Relaxed structures: P63/mmc PdTe(10-10) on R3m NiS(11-20)

3 cells of PdTe(10-10) on 4 of NiS(11-20), with [1-21-3] along [1-10-4]; the film is strained by −0.3% and −4.2% in the plane and +2.8% along its normal. The learned potential PET-MAD placed the film on the substrate, for up to three pairs of terminations. DFT then relaxed up to 6 Å on each side of the interface, with the rest of the substrate held and the rest of the film rigid, and the same atoms of each slab alone.

The interface (36 Ni, 24 Pd, 36 S and 24 Te atoms), relaxed in r2SCAN+rVV10:
120
Lattice="-4.1568 5.4683 0 -8.3137 -5.4683 0 0 0 43.2" pbc="T T F"
S -11.362 0.676 7.567
S -8.245 0.676 7.567
S -5.127 0.676 7.567
S -2.009 0.676 7.567
Ni -9.838 -0.761 8.2
Ni -6.721 -0.761 8.2
Ni -3.603 -0.761 8.2
Ni -4.642 4.707 8.2
S -8.296 -1.934 9.121
S -5.178 -1.934 9.121
S -6.217 3.534 9.121
S -3.1 3.534 9.121
Ni -8.434 -4.088 9.323
Ni -9.474 1.38 9.323
Ni -6.356 1.38 9.323
Ni -3.238 1.38 9.323
Ni -9.344 -0.667 10.665
Ni -6.226 -0.667 10.665
Ni -3.109 -0.667 10.665
Ni -4.148 4.801 10.665
S -11.011 0.946 10.886
S -7.893 0.946 10.886
S -4.776 0.946 10.886
S -1.658 0.946 10.886
S -8.906 -1.814 12.47
S -5.789 -1.814 12.47
S -6.828 3.654 12.47
S -3.71 3.654 12.47
Ni -7.278 -3.454 12.816
Ni -8.317 2.014 12.816
Ni -5.199 2.014 12.816
Ni -2.082 2.014 12.816
S -8.906 -4.574 14.063
Ni -10.396 -1.295 14.063
Ni -7.278 -1.295 14.063
Ni -4.16 -1.295 14.063
S -9.946 0.894 14.063
S -6.828 0.894 14.063
S -3.71 0.894 14.063
Ni -5.199 4.174 14.063
Ni -7.278 -3.454 15.31
Ni -8.317 2.014 15.31
Ni -5.199 2.014 15.31
Ni -2.082 2.014 15.31
S -6.833 3.656 15.643
S -3.704 3.658 15.636
S -8.898 -1.805 15.66
S -5.788 -1.811 15.668
S -10.963 0.923 17.202
S -4.752 0.908 17.229
S -1.636 0.925 17.183
S -7.854 0.919 17.259
Ni -3.144 -0.715 17.52
Ni -4.164 4.759 17.489
Ni -9.355 -0.714 17.562
Ni -6.243 -0.717 17.58
S -5.833 3.597 18.746
Ni -8.299 -4.029 18.755
Ni -9.359 1.405 18.83
Ni -6.218 1.421 18.831
Ni -3.126 1.42 18.767
S -2.782 3.609 18.811
S -4.818 -1.864 18.911
S -7.968 -1.849 18.906
Ni -4.278 4.783 19.948
Ni -3.088 -0.709 19.983
Ni -9.53 -0.738 20.058
Ni -6.331 -0.71 20.067
S -1.554 0.962 20.311
S -10.998 0.887 20.404
S -7.883 0.848 20.524
S -4.64 0.839 20.483
Te -6.321 3.662 22.107
Te -10.276 -1.998 22.196
Te -6.233 -1.986 22.248
Pd -4.357 1.897 22.635
Pd -8.219 1.905 22.806
Pd -8.296 -3.483 23.33
Pd -4.119 4.631 23.45
Pd -4.188 -0.767 23.557
Pd -8.294 -0.732 23.599
Te -6.224 0.786 24.37
Te -2.049 0.627 24.475
Te -10.381 0.657 24.461
Te -8.289 -2.13 25.916
Te -4.138 -2.092 25.901
Te -4.119 3.332 25.854
Pd -6.213 1.909 26.934
Pd -6.175 -3.542 26.979
Pd -2.076 1.918 26.979
Pd -10.382 -0.79 27.097
Pd -6.213 -0.796 27.137
Pd -2.033 -0.805 27.117
Te -8.285 -4.913 28.285
Te -8.285 0.556 28.285
Te -4.128 0.556 28.285
Te -10.363 -2.179 29.511
Te -6.206 -2.179 29.511
Te -6.206 3.29 29.511
Pd -8.283 -3.544 30.753
Pd -8.284 -0.819 30.753
Pd -4.127 -0.819 30.753
Pd -8.283 1.924 30.753
Pd -4.127 1.924 30.753
Pd -4.127 4.649 30.753
Te -10.361 0.551 31.94
Te -6.204 0.551 31.94
Te -2.047 0.551 31.94
Te -8.278 -2.19 33.319
Te -4.121 -2.19 33.319
Te -4.121 3.278 33.319
Pd -6.195 -3.571 34.409
Pd -10.356 -0.809 34.401
Pd -6.199 -0.809 34.401
Pd -2.042 -0.809 34.401
Pd -6.195 1.897 34.409
Pd -2.039 1.897 34.409
Te -8.275 -4.925 35.651
Te -8.275 0.543 35.651
Te -4.119 0.543 35.651

The strained slab of P63/mmc PdTe(10-10) alone (24 Pd and 24 Te atoms), relaxed in r2SCAN+rVV10:
48
Lattice="-4.1568 5.4683 0 -8.3137 -5.4683 0 0 0 26.88" pbc="T T F"
Te -10.379 -2.232 6.751
Te -6.222 -2.231 6.751
Te -6.222 3.237 6.751
Pd -8.263 -3.595 7.95
Pd -8.337 -0.866 7.949
Pd -4.181 -0.866 7.949
Pd -8.264 1.874 7.95
Pd -4.106 1.874 7.95
Pd -4.18 4.602 7.948
Te -10.379 0.504 9.022
Te -6.222 0.504 9.022
Te -2.065 0.504 9.022
Te -8.303 -2.228 10.424
Te -4.146 -2.228 10.424
Te -4.147 3.241 10.424
Pd -6.219 -3.603 11.572
Pd -10.389 -0.852 11.573
Pd -6.232 -0.851 11.572
Pd -2.075 -0.851 11.573
Pd -6.219 1.866 11.572
Pd -2.063 1.866 11.572
Te -8.304 -4.959 12.828
Te -8.304 0.509 12.828
Te -4.148 0.509 12.828
Te -10.382 -2.225 14.054
Te -6.226 -2.225 14.054
Te -6.226 3.243 14.054
Pd -8.303 -3.59 15.295
Pd -8.304 -0.866 15.296
Pd -4.147 -0.866 15.296
Pd -8.303 1.878 15.295
Pd -4.146 1.878 15.295
Pd -4.147 4.602 15.296
Te -10.381 0.504 16.483
Te -6.224 0.504 16.483
Te -2.067 0.504 16.483
Te -8.297 -2.236 17.862
Te -4.14 -2.236 17.862
Te -4.14 3.232 17.862
Pd -10.375 -0.856 18.944
Pd -6.218 -0.856 18.944
Pd -2.062 -0.856 18.944
Pd -6.215 -3.618 18.952
Pd -6.215 1.851 18.952
Pd -2.058 1.851 18.952
Te -8.295 -4.972 20.194
Te -8.295 0.496 20.194
Te -4.138 0.496 20.194

The interface (36 Ni, 24 Pd, 36 S and 24 Te atoms), relaxed in r2SCAN+rVV10:
120
Lattice="-4.1568 5.4683 0 -8.3137 -5.4683 0 0 0 43.2" pbc="T T F"
S -8.257 -4.561 7.588
S -9.296 0.907 7.588
S -6.178 0.907 7.588
S -3.061 0.907 7.588
Ni -10.892 -0.535 8.348
Ni -7.775 -0.535 8.348
Ni -4.657 -0.535 8.348
Ni -1.539 -0.535 8.348
Ni -6.619 -3.703 8.972
Ni -7.658 1.765 8.972
Ni -4.541 1.765 8.972
Ni -1.423 1.765 8.972
S -9.354 -1.648 9.298
S -6.236 -1.648 9.298
S -3.119 -1.649 9.298
S -4.158 3.82 9.298
S -10.907 0.944 10.986
S -7.789 0.944 10.986
S -4.671 0.944 10.986
S -1.554 0.944 10.986
Ni -9.386 -0.72 11.321
Ni -6.269 -0.72 11.321
Ni -3.151 -0.72 11.321
Ni -4.19 4.749 11.321
Ni -8.317 -4.029 12.554
S -10.985 -1.84 12.554
S -7.867 -1.84 12.554
S -4.75 -1.84 12.554
Ni -9.356 1.44 12.554
Ni -6.239 1.44 12.554
Ni -3.121 1.44 12.554
S -5.789 3.628 12.554
Ni -9.356 -0.72 13.8
Ni -6.239 -0.72 13.8
Ni -3.121 -0.72 13.8
Ni -4.16 4.749 13.8
S -10.985 0.92 14.147
S -7.867 0.92 14.147
S -4.75 0.92 14.147
S -1.632 0.92 14.147
S -8.9 -1.812 15.704
S -5.785 -1.814 15.699
S -6.823 3.65 15.683
S -3.695 3.649 15.687
Ni -7.271 -3.441 16.049
Ni -8.32 2.018 16.042
Ni -5.193 2.024 16.044
Ni -2.091 2.029 16.047
S -8.928 -4.554 17.287
Ni -10.366 -1.292 17.297
Ni -7.25 -1.281 17.298
Ni -4.136 -1.298 17.269
S -9.956 0.907 17.317
S -6.836 0.893 17.295
S -3.729 0.907 17.326
Ni -5.185 4.185 17.258
Ni -7.289 -3.405 18.519
Ni -8.285 2 18.548
Ni -5.206 2.064 18.543
Ni -2.077 2.014 18.556
S -5.687 -1.791 18.907
S -6.805 3.656 18.859
S -3.688 3.703 18.858
S -8.896 -1.807 18.958
S -6.936 -4.346 20.451
Ni -3.458 -0.484 20.471
S -7.931 0.841 20.483
S -1.735 0.784 20.458
Ni -6.127 -0.474 20.58
Ni -9.631 -0.425 20.611
S -4.826 1.166 20.573
Ni -4.099 4.992 20.602
Te -2.772 3.403 22.124
Te -6.964 -2.212 22.205
Te -7.022 3.266 22.222
Pd -4.906 -0.732 23.171
Pd -9.103 -0.768 23.343
Pd -4.907 4.687 23.259
Pd -9.036 -3.512 23.487
Pd -9.041 1.97 23.512
Pd -4.866 1.967 23.467
Te -6.974 0.523 24.499
Te -2.804 0.537 24.474
Te -11.14 0.566 24.535
Te -4.894 3.298 25.84
Te -9.067 -2.162 25.874
Te -4.907 -2.126 25.876
Pd -11.147 -0.757 27.01
Pd -6.994 -0.751 27.03
Pd -2.819 -0.753 26.994
Pd -6.969 -3.503 27.067
Pd -6.984 1.97 27.054
Pd -2.819 1.964 27.075
Te -9.057 0.613 28.284
Te -4.9 0.613 28.284
Te -0.743 0.613 28.284
Te -6.978 -2.121 29.51
Te -6.978 3.347 29.51
Te -2.821 3.347 29.51
Pd -9.055 -3.487 30.751
Pd -9.056 -0.762 30.752
Pd -4.899 -0.762 30.752
Pd -9.055 1.982 30.751
Pd -4.898 1.982 30.751
Pd -4.899 4.706 30.752
Te -11.133 0.608 31.939
Te -6.976 0.608 31.939
Te -2.819 0.608 31.939
Te -9.05 -2.132 33.317
Te -4.893 -2.132 33.317
Te -4.893 3.336 33.317
Pd -6.967 -3.514 34.408
Pd -11.127 -0.752 34.399
Pd -6.971 -0.752 34.399
Pd -2.814 -0.752 34.399
Pd -6.967 1.955 34.408
Pd -2.81 1.955 34.408
Te -9.047 0.6 35.65
Te -4.89 0.6 35.65
Te -0.734 0.6 35.65

The interface (36 Ni, 24 Pd, 36 S and 24 Te atoms), relaxed in r2SCAN+rVV10:
120
Lattice="-4.1568 5.4683 0 -8.3137 -5.4683 0 0 0 40.96" pbc="T T F"
S -9.666 -1.843 6.54
S -6.549 -1.843 6.54
S -3.431 -1.843 6.54
S -4.47 3.626 6.54
Ni -8.135 -3.159 7.193
Ni -5.017 -3.159 7.193
Ni -6.057 2.31 7.193
Ni -2.939 2.31 7.193
S -10.778 0.957 8.093
S -7.66 0.957 8.093
S -4.542 0.957 8.093
S -1.425 0.957 8.093
Ni -9.488 -0.825 8.509
Ni -6.37 -0.826 8.509
Ni -3.253 -0.826 8.509
Ni -4.292 4.643 8.509
Ni -8.253 -4.042 9.757
S -11.067 -1.842 9.792
S -7.949 -1.842 9.792
S -4.831 -1.842 9.792
Ni -9.292 1.426 9.757
Ni -6.175 1.426 9.757
Ni -3.057 1.426 9.757
S -5.87 3.626 9.792
Ni -9.393 -0.707 11.004
Ni -6.275 -0.707 11.004
Ni -3.158 -0.707 11.004
Ni -4.197 4.761 11.004
S -10.985 0.92 11.353
S -7.867 0.92 11.353
S -4.75 0.92 11.353
S -1.632 0.92 11.353
S -8.906 -1.814 12.902
S -5.789 -1.814 12.902
S -6.828 3.654 12.902
S -3.71 3.654 12.902
Ni -7.278 -3.454 13.249
Ni -8.317 2.014 13.249
Ni -5.199 2.014 13.249
Ni -2.082 2.014 13.249
S -8.905 -4.581 14.484
Ni -10.401 -1.301 14.489
Ni -7.29 -1.301 14.481
Ni -4.146 -1.294 14.497
S -9.963 0.89 14.497
S -6.83 0.895 14.483
S -3.737 0.892 14.523
Ni -5.205 4.164 14.499
Ni -7.272 -3.447 15.745
Ni -8.344 2.019 15.705
Ni -2.099 1.993 15.711
Ni -5.223 2.023 15.755
S -8.933 -1.827 16.08
S -5.783 -1.781 16.073
S -6.848 3.641 16.135
S -3.711 3.663 16.113
S -7.921 0.822 17.503
S -1.652 0.755 17.521
S -6.834 -4.442 17.74
S -4.839 1.054 17.771
Ni -9.484 -0.659 18.025
Ni -6.282 -0.663 18.005
Ni -3.231 -0.679 18.146
Ni -4.173 4.758 18.095
Ni -8.521 -3.82 18.923
Ni -2.97 1.659 18.912
Ni -9.215 1.606 19.036
Ni -6.537 1.656 19.013
S -7.935 -1.74 19.099
S -10.947 -1.738 19.283
S -4.894 -1.734 19.279
S -5.877 3.724 19.4
Te -7.96 0.505 20.978
Te -8.009 -4.83 21.131
Te -3.613 0.792 21.105
Pd -5.452 -1.029 21.548
Pd -1.728 -1.014 21.882
Pd -5.879 -3.617 22.192
Pd -10.091 -0.914 22.152
Pd -5.901 1.684 22.258
Pd -1.656 1.813 22.547
Te -3.756 -2.312 23.254
Te -7.887 -2.207 23.306
Te -3.831 3.191 23.342
Te -10.015 0.409 24.645
Te -1.709 0.304 24.743
Te -5.853 0.397 24.659
Pd -7.959 -3.724 25.846
Pd -7.927 -1.005 25.819
Pd -3.824 -1.027 25.826
Pd -7.927 1.729 25.899
Pd -3.784 1.73 25.895
Pd -3.741 4.465 25.854
Te -10.02 -2.381 27.103
Te -5.863 -2.381 27.103
Te -5.863 3.087 27.103
Te -7.941 -5.115 28.329
Te -7.941 0.353 28.329
Te -3.784 0.353 28.329
Pd -5.862 -3.756 29.571
Pd -10.018 -1.012 29.571
Pd -5.861 -1.012 29.571
Pd -1.704 -1.012 29.571
Pd -5.862 1.712 29.571
Pd -1.705 1.712 29.571
Te -7.939 -2.386 30.758
Te -3.782 -2.386 30.758
Te -3.782 3.082 30.758
Te -10.012 0.342 32.137
Te -5.856 0.342 32.137
Te -1.699 0.342 32.137
Pd -7.934 -3.746 33.219
Pd -7.93 -1.039 33.227
Pd -3.773 -1.039 33.227
Pd -7.934 1.722 33.219
Pd -3.777 1.722 33.219
Pd -3.773 4.429 33.227
Te -10.01 -2.394 34.469
Te -5.853 -2.394 34.469
Te -5.853 3.075 34.469
